Relaxed structures from a DFT study of these cases:
- an O vacancy with added S near the interface of amorphous Al2O3 on amorphous InGa3Zn2O8
- an O vacancy near the interface of amorphous Al2O3 on amorphous InGa3Zn2O8

They can include metastable forms and reference structures, such as a clean host or a free molecule. Learned potentials proposed many of the starting structures, and made any amorphous part.

A periodic cell (Al52Ga30In10O157SZn20, charge +1, net moment 1 μB), relaxed in r2SCAN:
270
Lattice="11 0 0 0 11 0 0 0 25.3497" pbc="T T T"
Ga 8.345 3.906 0.234
O 7.856 9.387 0.217
O 0.264 9.911 0.279
In 2.5 3.912 0.443
Zn 7.557 0.337 0.719
Zn 3.588 0.681 0.685
O 5.588 7.203 0.717
Ga 9.571 9.095 0.927
Ga 5.529 5.245 0.958
Ga 3.419 7.349 1.005
O 5.788 3.204 1.208
O 3.671 5.476 1.164
O 8.933 5.464 1.154
O 1.497 7.731 1.196
In 10.967 6.194 1.256
O 8.964 2.821 1.612
O 2.979 2.294 1.672
Zn 10.911 2.868 1.703
O 3.28 10.095 1.713
O 0.347 0.988 1.768
Zn 1.427 9.711 1.894
O 8.966 10.558 2.133
O 6.261 0.357 2.182
O 0.775 4.462 2.325
O 9.846 7.797 2.323
Ga 6.03 2.102 2.616
O 5.999 5.52 2.795
Zn 8.279 6.408 2.759
O 3.911 7.821 2.784
O 7.241 8.005 3.094
Ga 10.268 0.379 3.159
Zn 8.682 3.687 3.271
Ga 5.605 7.295 3.331
Ga 3.838 9.857 3.434
Ga 2.812 2.013 3.452
In 7.274 10.018 3.471
O 0.357 9.829 3.584
O 4.635 2.55 3.853
O 7.265 2.468 3.943
Zn 4.754 4.582 3.884
O 0.928 6.714 3.875
Ga 10.691 8.072 3.953
O 2.858 0.343 4.117
Ga 1.255 4.809 4.075
O 9.995 1.873 4.268
O 8.725 5.252 4.3
Zn 2.773 7.138 4.329
O 5.403 9.765 4.385
O 1.742 2.942 4.578
O 3.094 5.211 4.673
O 8.659 10.696 4.918
O 2.93 8.917 5.038
Zn 1.58 10.351 5.093
Ga 8.303 1.538 5.206
O 5.145 7.226 5.16
Ga 5.49 2.46 5.541
O 5.906 4.269 5.604
O 10.025 8.008 5.634
Zn 10.713 2.888 5.841
O 0.514 4.688 5.827
Ga 4.604 8.862 5.959
O 6.646 1.149 6.095
In 7.817 4.995 6.198
Zn 4.812 5.841 6.386
O 8.754 2.871 6.51
In 2.435 3.861 6.526
Zn 10.739 6.327 6.557
O 0.506 10.312 6.64
O 4.046 2.442 6.714
In 9.132 9.599 6.686
O 4.541 10.456 6.981
O 7.099 9.171 7.188
O 0.946 2.416 7.415
O 1.346 7.055 7.408
Ga 6.321 10.818 7.369
O 9.194 5.749 7.487
O 6.321 5.999 7.638
Zn 1.567 0.563 7.678
O 3.65 5.089 7.732
Ga 0.85 8.745 7.689
O 4.215 8.057 7.773
O 8.829 0.26 8.106
Ga 4.458 1.931 8.422
In 8.041 2.242 8.496
O 10.138 8.848 8.453
Zn 2.899 6.723 8.626
O 6.137 1.179 8.682
In 6.182 7.829 8.734
Ga 3.867 9.798 8.66
O 2.015 9.6 8.776
O 3.157 0.762 8.869
Ga 5.451 4.836 8.938
O 7.136 4.016 9.133
Ga 0.365 2.712 9.178
Zn 8.775 5.15 9.241
O 9.666 3.254 9.563
O 5.499 9.703 9.601
O 4.522 3.292 9.65
O 1.637 3.935 9.725
O 0.203 0.894 9.769
Ga 9.553 10.962 9.814
O 7.79 7.355 9.945
Ga 9.523 7.916 9.883
O 4.884 6.307 9.951
Zn 1.88 0.054 10.285
O 10.04 6.244 10.426
Zn 6.314 0.236 10.521
O 2.121 6.974 10.505
O 8.203 1.061 10.596
Ga 3.075 3.318 10.771
O 9.731 9.479 10.99
In 0.813 5.423 11.05
O 2.958 9.794 11.213
O 2.446 1.712 11.461
In 9.205 2.659 11.687
Ga 4.407 6.367 11.732
Zn 7.818 6.416 11.682
Ga 2.159 8.297 11.813
O 5.273 0.912 12.008
O 0.131 3.574 12.002
O 3.474 4.682 11.975
O 8.077 4.501 12.078
O 6.048 6.923 12.398
Zn 3.627 0.095 12.466
Ga 1.081 1.479 12.742
O 10.268 1.156 12.841
Ga 9.82 9.084 12.831
O 3.48 7.532 12.912
O 0.599 8.341 12.913
O 8.475 7.798 13.034
O 1.064 5.728 13.152
Ga 6.099 1.732 13.369
O 5.697 3.546 13.495
O 1.935 10.984 13.475
O 7.912 2.192 13.587
Ga 6.692 8.246 13.557
Al 0.626 4.129 13.693
Zn 3.86 4.06 13.742
Al 7.348 4.125 13.658
O 6.577 10.053 13.791
O 1.632 2.72 13.944
Al 0.772 7.094 14.207
S 9.551 4.52 14.253
O 9.686 10.05 14.397
Ga 9.392 0.965 14.553
O 7.226 5.596 14.716
Al 3.736 7.572 14.73
O 4.135 5.732 14.94
O 5.508 1.347 15.133
O 5.695 7.657 15.097
O 3.414 9.352 15.097
O 10.366 7.328 15.22
Al 2.018 10.489 15.15
O 2.108 6.956 15.304
Al 6.478 10.837 15.34
Al 8.777 6.459 15.443
O 3.323 3.461 15.588
O 0.979 4.385 15.613
Al 5.742 5.843 15.686
O 10.493 2.058 15.752
Al 1.588 2.598 15.782
O 8.075 0.395 15.912
Al 2.575 5.256 15.857
Al 9.957 8.985 15.882
O 2.272 0.987 16.049
O 8.266 8.156 16.006
O 0.666 9.693 16.033
Al 4.809 2.688 16.184
Al 9.692 3.489 16.52
O 5.789 4.145 16.47
O 5.78 9.803 16.546
O 8.959 5.181 16.778
Al 6.629 8.208 16.751
Al 4.108 9.357 16.755
O 8.038 2.866 16.986
O 4.136 7.655 17.082
O 6.66 6.373 17.204
Al 7.303 4.484 17.345
Al 7.997 1.195 17.506
O 2.65 5.352 17.61
O 2.922 10.205 17.622
O 4.359 1.937 17.677
O 1.571 2.658 17.745
Al 1.164 9.635 17.768
Al 2.731 1.027 17.917
O 10.265 9.124 18.129
O 10.29 3.461 18.221
Al 2.945 7.019 18.189
O 1.464 7.966 18.235
O 6.585 0.604 18.348
Al 1.356 4.386 18.421
O 9.444 0.83 18.46
O 6.971 8.551 18.471
O 0.982 0.262 18.567
Al 10.993 1.838 18.574
O 0.186 5.699 18.567
Al 7.331 6.841 18.941
Al 9.535 5.049 19.027
Al 10.832 7.428 18.954
O 7.605 4.79 19.069
O 9.082 6.846 19.079
Al 5.192 1.555 19.232
Al 9.541 10.263 19.35
Al 6.455 10.051 19.417
O 4.789 9.354 19.629
O 3.441 0.94 19.681
O 3.531 6.809 19.816
O 6.04 2.912 20.137
O 1.994 4.272 20.117
O 6.037 6.442 20.093
O 8.051 10.135 20.237
O 0.57 1.939 20.258
Al 1.093 0.177 20.477
Al 6.21 4.702 20.545
O 5.764 0.462 20.636
Al 4.988 7.843 20.641
O 2.177 9.746 20.581
O 9.883 4.693 20.721
O 0.28 7.472 20.675
Al 3.861 10.468 20.689
O 10.538 10.357 20.767
Al 3.038 5.527 20.893
Al 1.403 3.044 21.289
O 4.459 4.606 21.413
Al 6.646 1.808 21.498
Al 1.808 8.17 21.544
Al 0.137 5.834 21.596
O 6.35 8.622 21.556
O 3.68 8.239 21.888
Al 7.7 9.602 21.898
O 8.326 2.36 21.972
O 7.26 4.894 22.036
O 1.892 6.281 21.986
Al 8.931 4.214 22.169
O 1.1 0.432 22.269
O 2.78 2.455 22.273
O 0.528 4.014 22.43
O 3.992 10.936 22.495
Al 10.712 10.206 22.593
Al 4.215 3.402 22.69
O 9.185 9.077 22.717
O 7.181 0.13 22.845
O 9.848 6.045 22.795
O 5.702 2.465 22.857
O 0.896 8.854 23.037
Al 2.568 0.83 23.062
Al 6.638 5.787 23.449
O 5.065 6.411 23.404
Al 8.528 1.391 23.473
Al 4.274 7.93 23.494
Al 5.453 10.823 23.536
Al 9.309 7.495 23.56
O 10.027 0.499 23.873
O 9.314 3.755 23.946
O 7.636 7.136 24.04
Al 0.078 3.981 24.097
O 5.458 9.157 24.133
O 4.099 3.507 24.445
O 2.945 8.033 24.643
O 2.143 0.56 24.71
Al 5.751 2.609 24.783
O 6.684 4.599 24.827
Al 1.117 8.404 24.786
O 5.161 0.88 24.912
O 7.573 1.931 24.875
O 0.957 5.186 25.014
O 10.33 7.718 24.994
O 0.553 2.608 25.099
Al 6.64 8.215 25.075
Al 0.437 0.764 25.245

A periodic cell (Al52Ga30In10O157SZn20, charge +1, net moment 1 μB), relaxed in r2SCAN:
270
Lattice="11 0 0 0 11 0 0 0 25.3497" pbc="T T T"
O 7.868 9.396 0.241
Ga 8.361 3.909 0.255
O 0.293 9.932 0.298
In 2.519 3.917 0.443
Zn 7.561 0.348 0.716
Zn 3.623 0.687 0.698
O 5.609 7.204 0.741
Ga 9.594 9.117 0.935
Ga 5.544 5.245 0.977
Ga 3.436 7.353 1.024
O 5.802 3.212 1.221
O 3.687 5.48 1.181
O 8.957 5.469 1.169
O 1.519 7.747 1.223
In 10.989 6.208 1.264
O 8.983 2.827 1.633
O 3.009 2.305 1.674
Zn 10.926 2.883 1.716
O 3.315 10.092 1.712
O 0.378 1.006 1.791
Zn 1.457 9.743 1.906
O 8.988 10.581 2.126
O 6.263 0.373 2.181
O 0.793 4.476 2.33
O 9.86 7.813 2.327
Ga 6.036 2.114 2.632
O 6.013 5.513 2.813
Zn 8.309 6.417 2.769
O 3.935 7.821 2.797
O 7.262 8.003 3.105
Ga 10.28 0.395 3.168
Zn 8.691 3.696 3.286
Ga 5.628 7.289 3.337
Ga 2.824 2.027 3.448
Ga 3.871 9.857 3.433
In 7.283 10.021 3.437
O 0.381 9.851 3.591
O 4.641 2.562 3.869
Zn 4.761 4.592 3.906
O 0.948 6.724 3.876
Ga 10.727 8.093 3.935
O 7.27 2.484 3.955
O 2.903 0.355 4.103
Ga 1.267 4.818 4.077
O 9.995 1.881 4.282
O 8.725 5.26 4.318
Zn 2.789 7.146 4.331
O 5.431 9.766 4.389
O 1.753 2.952 4.575
O 3.101 5.221 4.703
O 8.651 10.708 4.883
O 2.958 8.921 5.036
Zn 1.633 10.381 5.086
Ga 8.298 1.544 5.212
O 5.174 7.217 5.168
Ga 5.469 2.463 5.568
O 5.878 4.272 5.634
O 10.031 8.008 5.601
Zn 10.701 2.905 5.836
O 0.504 4.699 5.814
Ga 4.636 8.852 5.958
O 6.641 1.161 6.112
In 7.786 5.003 6.197
Zn 4.779 5.865 6.417
O 8.741 2.894 6.508
In 2.43 3.872 6.528
Zn 10.718 6.329 6.523
In 9.065 9.554 6.611
O 0.571 10.327 6.625
O 4.025 2.439 6.739
O 4.521 10.435 6.982
O 7.034 9.142 7.144
O 0.939 2.463 7.397
O 1.315 7.043 7.403
Ga 6.3 10.81 7.365
O 9.151 5.826 7.479
Ga 0.876 8.759 7.636
Zn 1.52 0.603 7.689
O 6.297 5.994 7.664
O 3.631 5.09 7.773
O 4.194 8.017 7.774
O 8.798 0.221 7.966
Ga 4.41 1.901 8.448
O 10.134 8.877 8.355
In 7.997 2.18 8.454
O 6.082 1.147 8.687
Zn 2.825 6.714 8.661
In 6.151 7.824 8.734
Ga 3.842 9.768 8.653
O 2.017 9.47 8.848
O 3.106 0.716 8.866
Ga 5.41 4.809 8.932
O 7.089 3.961 9.077
Zn 8.769 5.027 9.149
Ga 0.335 2.692 9.161
O 9.633 3.22 9.529
O 0.217 0.831 9.582
O 5.457 9.681 9.621
O 4.463 3.27 9.678
Ga 9.53 7.899 9.737
Ga 9.57 10.899 9.67
O 1.575 3.909 9.772
O 4.908 6.272 10.01
O 7.772 7.485 9.953
Zn 1.833 10.972 10.29
O 8.207 0.99 10.402
O 9.983 6.22 10.37
Zn 6.285 0.229 10.552
O 2.054 6.849 10.577
Ga 3.007 3.251 10.793
O 9.843 9.427 10.871
In 0.7 5.321 11.142
O 2.91 9.743 11.268
O 2.352 1.658 11.458
Zn 8.184 6.376 11.508
In 9.102 2.569 11.654
Ga 4.409 6.213 11.755
Ga 2.176 8.212 11.831
O 5.149 0.98 11.957
O 3.372 4.611 12.035
O 0.011 3.469 12.053
O 8.125 4.488 12.057
Zn 3.58 0.079 12.478
O 10.277 0.898 12.614
O 6.14 6.411 12.592
Ga 9.885 9.053 12.694
Ga 1.023 1.429 12.771
O 3.585 7.463 12.88
O 8.491 7.787 12.877
O 0.617 8.263 12.948
O 7.773 1.465 13.03
Al 6.937 4.901 13.248
O 0.569 5.623 13.244
Ga 6.037 1.855 13.272
O 5.722 3.661 13.46
O 1.928 10.96 13.519
Ga 6.795 8.11 13.592
Al 0.355 3.99 13.829
Zn 3.804 4.006 13.783
O 6.517 9.894 13.754
O 1.497 2.657 14.024
Ga 9.088 0.742 14.157
Al 0.669 7.018 14.259
O 9.641 9.935 14.295
S 9.361 3.153 14.552
Al 3.757 7.513 14.713
O 7.444 5.652 14.78
O 5.505 1.383 15.041
O 4.192 5.697 14.998
O 5.745 7.597 15.102
O 3.39 9.274 15.106
O 2.112 6.871 15.204
Al 2.03 10.475 15.185
Al 6.418 10.82 15.234
O 10.285 7.242 15.305
O 3.339 3.435 15.593
O 0.958 4.383 15.651
Al 5.816 5.817 15.747
O 8.03 0.386 15.816
Al 8.707 6.495 15.812
Al 9.952 8.988 15.818
Al 1.591 2.569 15.876
Al 2.564 5.217 15.879
O 0.638 9.676 16.038
O 2.353 0.966 16.078
O 8.269 8.255 16.084
Al 4.848 2.675 16.181
O 10.802 2.045 16.309
O 5.868 4.128 16.495
O 5.753 9.817 16.499
Al 9.765 3.461 16.745
Al 6.605 8.255 16.788
Al 4.101 9.322 16.75
O 9.014 5.111 16.901
O 4.205 7.624 17.112
O 8.113 2.801 17.24
O 6.806 6.393 17.184
Al 8.038 1.086 17.487
Al 7.353 4.383 17.45
O 2.653 5.347 17.628
O 2.936 10.172 17.628
O 4.447 1.91 17.67
O 1.717 2.665 17.829
Al 1.167 9.624 17.792
Al 2.795 1.012 17.941
Al 2.984 6.999 18.219
O 1.519 7.96 18.239
O 10.335 9.114 18.234
O 6.625 0.531 18.359
O 10.419 3.511 18.407
O 9.479 0.766 18.467
Al 0.054 1.803 18.51
Al 1.345 4.377 18.478
O 6.95 8.548 18.5
O 1.036 0.247 18.586
O 0.22 5.747 18.613
Al 7.358 6.854 18.989
Al 10.88 7.459 19.004
O 7.619 4.83 19.141
Al 9.578 5.097 19.092
O 9.106 6.883 19.107
Al 5.26 1.533 19.235
Al 9.571 10.25 19.406
Al 6.479 10.04 19.474
O 3.519 0.926 19.68
O 4.809 9.354 19.675
O 3.549 6.808 19.853
O 6.072 2.919 20.142
O 6.046 6.455 20.117
O 0.606 1.922 20.25
O 1.999 4.294 20.168
O 8.08 10.09 20.277
Al 1.098 0.183 20.504
Al 6.229 4.712 20.576
O 2.192 9.759 20.616
O 5.831 0.468 20.662
O 0.315 7.483 20.727
Al 5.003 7.847 20.68
Al 3.873 10.466 20.712
O 9.893 4.751 20.784
O 10.553 10.367 20.825
Al 3.053 5.532 20.935
Al 1.411 3.03 21.3
O 4.486 4.612 21.434
Al 6.68 1.826 21.509
Al 1.832 8.182 21.587
O 6.37 8.623 21.599
Al 0.173 5.843 21.652
O 3.697 8.254 21.92
Al 7.727 9.596 21.944
O 8.354 2.371 21.993
O 1.924 6.292 22.043
O 7.281 4.906 22.067
Al 8.947 4.216 22.203
O 1.121 0.45 22.301
O 2.805 2.456 22.279
O 0.549 4.004 22.451
O 4.021 10.947 22.509
Al 10.737 10.22 22.636
Al 4.238 3.398 22.698
O 9.213 9.081 22.764
O 7.218 0.129 22.885
O 5.731 2.473 22.868
O 9.904 6.047 22.874
Al 2.595 0.84 23.08
O 0.926 8.873 23.074
O 5.085 6.423 23.426
Al 8.555 1.405 23.497
Al 6.657 5.798 23.476
Al 4.295 7.941 23.522
Al 5.483 10.83 23.549
Al 9.335 7.501 23.6
O 10.05 0.515 23.908
O 9.332 3.749 23.971
Al 0.094 4 24.115
O 7.659 7.143 24.068
O 5.476 9.167 24.161
O 4.122 3.514 24.451
O 2.172 0.579 24.731
O 2.967 8.041 24.669
Al 5.772 2.621 24.793
O 6.702 4.607 24.847
Al 1.143 8.42 24.816
O 5.191 0.889 24.922
O 7.593 1.95 24.893
O 0.982 5.202 25.026
O 10.355 7.739 25.028
O 0.578 2.628 25.12
Al 6.657 8.221 25.099
Al 0.465 0.785 25.264

A periodic cell (Al52Ga30In10O157SZn20, charge +2), relaxed in r2SCAN:
270
Lattice="11 0 0 0 11 0 0 0 25.3497" pbc="T T T"
O 7.87 9.357 0.203
Ga 8.319 3.895 0.285
O 0.289 9.9 0.298
In 2.522 3.883 0.436
Zn 7.56 0.297 0.644
O 5.581 7.163 0.637
Zn 3.617 0.65 0.694
Ga 5.541 5.218 0.937
Ga 9.59 9.079 0.926
Ga 3.438 7.321 1.009
O 8.957 5.462 1.107
O 5.853 3.19 1.184
O 3.687 5.445 1.166
O 1.522 7.721 1.208
In 10.995 6.185 1.253
O 8.988 2.807 1.625
O 3.018 2.27 1.663
Zn 10.933 2.856 1.723
O 3.295 10.066 1.712
O 0.381 0.98 1.797
Zn 1.443 9.689 1.921
O 6.282 0.339 2.13
O 8.996 10.548 2.101
O 0.793 4.458 2.309
O 9.866 7.774 2.32
Ga 6.053 2.074 2.593
Zn 8.301 6.368 2.74
O 6.035 5.5 2.764
O 3.96 7.794 2.769
O 7.269 7.985 3.027
Ga 10.275 0.356 3.17
Zn 8.708 3.617 3.315
Ga 5.648 7.27 3.327
Ga 2.831 1.989 3.442
Ga 3.867 9.844 3.428
In 7.303 10.001 3.408
O 0.369 9.808 3.607
O 4.658 2.531 3.823
Zn 4.785 4.562 3.858
O 0.966 6.715 3.86
O 7.264 2.412 3.959
Ga 10.709 8.045 3.951
O 2.872 0.321 4.116
Ga 1.282 4.813 4.05
O 9.984 1.867 4.267
O 8.746 5.219 4.287
Zn 2.813 7.125 4.301
O 5.449 9.751 4.346
O 1.754 2.94 4.543
O 3.127 5.202 4.642
O 8.688 10.665 4.87
O 2.993 8.892 5.02
Zn 1.624 10.296 5.108
Ga 8.314 1.494 5.239
O 5.232 7.2 5.153
Ga 5.534 2.432 5.503
O 5.932 4.251 5.584
O 10.022 7.943 5.627
Zn 10.706 2.913 5.801
O 0.525 4.697 5.79
Ga 4.69 8.85 5.924
O 6.669 1.127 6.126
In 7.839 4.973 6.183
Zn 4.833 5.816 6.368
O 8.755 2.863 6.528
In 2.455 3.84 6.474
O 4.064 2.42 6.65
Zn 10.732 6.283 6.58
In 9.105 9.521 6.62
O 0.533 10.237 6.654
O 4.598 10.441 6.949
O 7.077 9.096 7.115
O 0.935 2.444 7.348
Ga 6.381 10.784 7.412
O 9.178 5.726 7.522
O 1.266 7.02 7.522
Zn 1.487 0.581 7.641
O 6.351 5.945 7.649
O 3.642 5.069 7.684
O 4.228 8.023 7.698
Ga 0.827 8.728 7.769
O 8.721 0.206 7.971
Ga 4.442 1.874 8.345
In 8.012 2.211 8.512
O 10.078 8.914 8.528
Zn 2.921 6.701 8.588
Ga 3.866 9.765 8.581
O 6.116 1.162 8.707
In 6.178 7.804 8.665
O 3.114 0.713 8.764
Ga 5.475 4.806 8.942
O 2.057 9.442 8.882
Ga 0.314 2.657 9.102
O 7.141 3.987 9.256
Zn 8.798 5.057 9.269
O 0.242 0.779 9.484
O 5.501 9.682 9.527
O 9.645 3.165 9.61
O 4.496 3.261 9.567
Ga 9.597 10.806 9.61
O 1.571 3.862 9.718
O 4.832 6.306 9.877
Ga 9.524 7.898 9.988
O 7.714 7.605 10.079
Zn 1.911 0.02 10.245
O 10.012 6.194 10.385
Zn 6.3 0.187 10.534
O 8.25 0.908 10.478
O 2.215 6.836 10.553
Ga 3.06 3.242 10.68
In 0.776 5.344 11.007
O 9.808 9.47 11.004
O 3.006 9.823 11.241
O 2.561 1.634 11.399
Ga 4.232 6.109 11.62
In 9.226 2.318 11.74
Ga 2.309 8.262 11.739
Zn 7.338 7.011 11.807
O 0.072 3.362 12.041
O 3.296 4.518 11.986
O 5.448 0.69 12.172
O 5.959 5.794 12.255
O 10.64 0.723 12.372
Zn 3.725 0.04 12.533
O 8.312 4.274 12.647
Ga 1.247 1.53 12.702
Ga 10.508 9.889 12.684
O 3.668 7.488 12.79
O 0.767 8.476 12.861
O 0.915 5.726 13.071
Al 6.648 4.641 13.349
O 5.637 3.244 13.441
O 8.088 7.641 13.423
O 2.026 0.032 13.548
O 8.178 1.68 13.527
Ga 6.291 1.417 13.65
Zn 3.772 3.748 13.726
Al 0.48 4.118 13.657
O 1.684 2.813 13.918
S 9.312 4.574 13.969
Al 0.692 7.148 14.085
Ga 7.028 8.822 14.312
O 9.665 10.132 14.329
O 6.559 10.536 14.43
Al 3.746 7.55 14.605
Ga 9.273 0.941 14.827
O 7.01 5.55 14.829
O 4.11 5.741 14.92
Al 8.629 6.544 15.088
O 2.053 6.946 15.144
O 10.265 7.414 15.057
O 5.644 7.782 15.147
O 3.394 9.285 15.104
Al 2.063 10.49 15.223
O 5.534 1.585 15.433
O 10.538 2.12 15.641
O 0.728 4.384 15.571
O 3.209 3.539 15.651
Al 1.515 2.593 15.782
Al 2.493 5.29 15.789
Al 9.94 9.034 15.764
Al 5.591 5.978 15.871
O 8.156 8.372 15.935
O 0.614 9.715 16.026
O 2.254 1.019 16.063
Al 6.41 0.23 16.183
O 8.237 0.385 16.268
Al 4.723 2.878 16.369
Al 9.855 3.733 16.364
O 9.015 5.378 16.553
O 5.691 4.304 16.698
O 8.192 3.044 16.81
Al 4.044 9.229 16.782
O 5.686 9.783 16.848
Al 6.641 8.275 16.959
O 4.102 7.525 17.124
Al 7.405 4.628 17.168
O 6.706 6.489 17.246
O 2.514 5.355 17.546
O 2.848 10.181 17.547
Al 8.13 1.518 17.642
O 1.511 2.671 17.736
O 4.178 2.073 17.798
Al 1.087 9.642 17.785
Al 2.671 1.026 17.933
O 6.507 1.006 17.981
O 10.33 3.57 18.157
Al 2.858 6.966 18.216
O 10.255 9.182 18.235
O 1.429 7.981 18.256
Al 1.283 4.392 18.436
O 0.949 0.287 18.564
Al 0.007 1.92 18.609
O 7.032 8.512 18.644
O 9.447 1.008 18.659
O 0.192 5.759 18.658
O 7.671 4.805 18.961
Al 7.352 6.762 19.011
Al 10.8 7.48 19.034
Al 9.548 5.083 19.052
Al 5.191 1.566 19.189
O 9.087 6.862 19.174
Al 9.534 10.358 19.406
O 4.684 9.218 19.633
O 3.371 0.861 19.7
O 3.492 6.722 19.822
Al 6.406 9.742 19.795
O 1.978 4.241 20.117
O 6.022 6.364 20.128
O 6.088 2.845 20.177
O 0.577 1.95 20.28
O 8.063 10.229 20.296
Al 1.102 0.183 20.478
O 5.792 0.39 20.452
Al 6.181 4.618 20.565
Al 4.902 7.718 20.644
O 2.112 9.689 20.582
O 9.901 4.672 20.728
Al 3.784 10.384 20.651
O 0.246 7.468 20.761
O 10.537 10.393 20.818
Al 3.012 5.462 20.916
Al 1.43 3.018 21.311
O 4.449 4.547 21.403
O 6.391 8.695 21.371
Al 6.701 1.66 21.529
Al 0.139 5.799 21.619
Al 1.777 8.147 21.582
O 3.661 8.209 21.899
O 8.37 2.349 21.956
O 7.276 4.862 22.021
O 1.887 6.246 22.01
Al 7.754 9.638 21.959
Al 8.936 4.189 22.135
O 1.133 0.438 22.273
O 2.802 2.439 22.296
O 0.541 3.984 22.441
O 4.006 10.908 22.441
Al 10.74 10.235 22.623
Al 4.25 3.357 22.692
O 7.069 0.117 22.751
O 5.726 2.418 22.844
O 9.214 9.076 22.766
O 9.846 5.954 22.856
Al 2.602 0.808 23.06
O 0.913 8.865 23.071
O 5.097 6.405 23.279
Al 6.66 5.772 23.42
Al 4.27 7.891 23.499
Al 5.442 10.798 23.51
Al 8.791 1.734 23.577
Al 9.34 7.465 23.568
O 10.092 0.556 23.916
O 9.345 3.576 23.94
O 7.645 7.139 23.984
Al 0.113 3.97 24.108
O 5.486 9.117 24.068
O 4.145 3.496 24.445
O 2.959 8.001 24.65
O 2.18 0.535 24.711
Al 5.774 2.562 24.76
O 6.72 4.604 24.802
Al 1.138 8.401 24.807
O 5.17 0.841 24.899
O 7.589 1.924 24.871
O 0.981 5.184 25.007
O 10.354 7.701 25
Al 6.655 8.195 25.048
O 0.608 2.608 25.123
Al 0.49 0.754 25.278
